Relaxed structures: I41/amd HfSiO4(101) on F-43m AlP(110)

3 cells of HfSiO4(101) on 4 of AlP(110), with [1-1-1] along [001]; the film is strained by +0.7% and −3.8% in the plane and +1.0% along its normal. The learned potential PET-MAD placed the film on the substrate, for up to three pairs of terminations. DFT then relaxed up to 6 Å on each side of the interface, with the rest of the substrate held and the rest of the film rigid, and the same atoms of each slab alone.

The strained slab of I41/amd HfSiO4(101) alone (30 Hf, 120 O and 30 Si atoms), relaxed in r2SCAN+rVV10:
180
Lattice="0 5.4636 0 -15.4534 0 0 0 0 34.56" pbc="T T F"
O -14.788 0.839 6.806
O -7.604 1.23 6.807
O -9.637 2.66 6.806
O -2.453 3.052 6.806
O -4.486 4.481 6.806
O -12.756 4.872 6.806
Hf -1.074 1.691 7.072
Hf -11.377 3.512 7.072
Hf -6.225 5.333 7.072
O -5.034 1.55 7.372
O -15.336 3.372 7.372
O -10.185 5.193 7.372
Si -13.436 0.601 7.636
Si -8.285 2.422 7.636
Si -3.133 4.244 7.636
O -2.18 0.131 7.739
O -12.482 1.952 7.739
O -7.331 3.773 7.739
Si -5.101 1.46 8.937
Si -15.403 3.281 8.937
Si -10.252 5.102 8.937
O -6.054 0.112 9.093
O -0.903 1.933 9.093
O -11.205 3.754 9.093
O -13.559 0.428 9.299
O -8.408 2.249 9.299
O -3.257 4.07 9.299
O -10.82 0.884 9.775
O -3.737 1.343 9.775
O -5.669 2.706 9.775
O -14.039 3.165 9.775
O -0.517 4.527 9.775
O -8.888 4.986 9.775
Hf -1.984 0.406 10.089
Hf -12.286 2.227 10.089
Hf -7.135 4.049 10.089
Hf -9.101 1.27 11.113
Hf -3.95 3.092 11.113
Hf -14.252 4.913 11.113
O -7.322 0.362 11.494
O -0.255 0.817 11.495
O -2.171 2.183 11.494
O -10.557 2.639 11.495
O -12.473 4.004 11.494
O -5.406 4.46 11.495
O -12.995 1.229 11.743
O -7.844 3.05 11.743
O -2.693 4.872 11.743
Si -5.922 0.301 12.298
O -4.98 1.611 12.253
Si -0.77 2.122 12.298
O -15.282 3.432 12.253
Si -11.073 3.944 12.298
O -10.131 5.253 12.253
Si -13.091 1.088 13.356
O -8.878 1.597 13.401
Si -7.94 2.909 13.356
O -3.727 3.418 13.401
Si -2.789 4.731 13.356
O -14.029 5.24 13.401
O -6.037 0.143 13.901
O -0.886 1.964 13.901
O -11.188 3.785 13.901
O -3.311 0.546 14.19
O -11.701 1.031 14.177
O -13.614 2.368 14.19
O -6.549 2.853 14.177
O -8.462 4.189 14.19
O -1.398 4.674 14.177
Hf -9.91 0.122 14.514
Hf -4.759 1.943 14.514
Hf -15.061 3.764 14.514
Hf -1.62 0.921 15.594
Hf -11.922 2.743 15.594
Hf -6.771 4.564 15.594
O -15.281 0.017 15.928
O -8.221 0.495 15.92
O -10.129 1.838 15.928
O -3.07 2.317 15.92
O -4.978 3.659 15.928
O -13.372 4.138 15.92
O -5.495 0.903 16.207
O -0.344 2.724 16.207
O -10.646 4.545 16.207
O -12.951 1.266 16.708
O -7.799 3.087 16.708
O -2.648 4.908 16.708
Si -8.741 1.777 16.753
Si -3.59 3.598 16.753
Si -13.892 5.42 16.753
Si -5.608 0.743 17.811
Si -0.457 2.564 17.811
Si -10.759 4.385 17.811
O -1.396 1.252 17.855
O -11.698 3.073 17.855
O -6.547 4.894 17.855
O -8.857 1.619 18.356
O -3.706 3.44 18.356
O -14.008 5.261 18.356
O -11.282 0.201 18.644
O -4.218 0.686 18.632
O -6.131 2.023 18.644
O -14.52 2.507 18.632
O -0.98 3.844 18.644
O -9.369 4.329 18.632
Hf -12.73 1.597 18.969
Hf -7.579 3.419 18.969
Hf -2.428 5.24 18.969
Hf -9.591 0.576 20.049
Hf -4.439 2.397 20.049
Hf -14.742 4.219 20.049
O -0.738 0.15 20.375
O -2.647 1.493 20.383
O -11.041 1.971 20.375
O -12.949 3.314 20.383
O -5.89 3.792 20.375
O -7.798 5.135 20.383
O -13.466 0.557 20.662
O -8.314 2.379 20.662
O -3.163 4.2 20.662
O -5.468 0.921 21.162
Si -1.259 1.432 21.207
O -0.317 2.742 21.162
Si -11.561 3.253 21.207
O -10.619 4.563 21.162
Si -6.41 5.074 21.207
Si -13.579 0.398 22.265
O -9.366 0.907 22.31
Si -8.428 2.219 22.265
O -4.215 2.728 22.31
Si -3.277 4.04 22.265
O -14.518 4.549 22.31
O -1.374 1.274 22.811
O -11.677 3.095 22.811
O -6.526 4.916 22.811
O -12.18 0.337 23.066
O -14.101 1.695 23.069
O -7.029 2.158 23.066
O -8.95 3.517 23.069
O -1.878 3.979 23.066
O -3.799 5.338 23.069
Hf -5.255 1.242 23.453
Hf -0.104 3.063 23.453
Hf -10.406 4.884 23.453
Hf -2.066 0.29 24.48
Hf -12.368 2.111 24.48
Hf -7.217 3.933 24.48
O -10.623 1.161 24.796
O -3.545 1.621 24.793
O -5.471 2.982 24.796
O -13.847 3.442 24.793
O -0.32 4.803 24.796
O -8.696 5.264 24.793
O -5.955 0.253 25.253
O -0.804 2.074 25.253
O -11.107 3.895 25.253
O -13.454 0.575 25.464
O -8.303 2.396 25.464
O -3.152 4.217 25.464
Si -9.256 1.048 25.632
Si -4.105 2.87 25.632
Si -14.407 4.691 25.632
O -1.872 0.563 26.824
O -12.175 2.384 26.824
O -7.023 4.205 26.824
Si -6.067 0.091 26.924
Si -0.916 1.913 26.924
Si -11.218 3.734 26.924
O -9.314 0.956 27.197
O -4.163 2.777 27.197
O -14.465 4.598 27.197
Hf -13.279 0.817 27.482
Hf -8.128 2.638 27.482
Hf -2.977 4.46 27.482
O -6.738 1.291 27.743
O -15.016 1.674 27.742
O -1.587 3.112 27.743
O -9.864 3.495 27.742
O -11.889 4.933 27.743
O -4.713 5.316 27.742
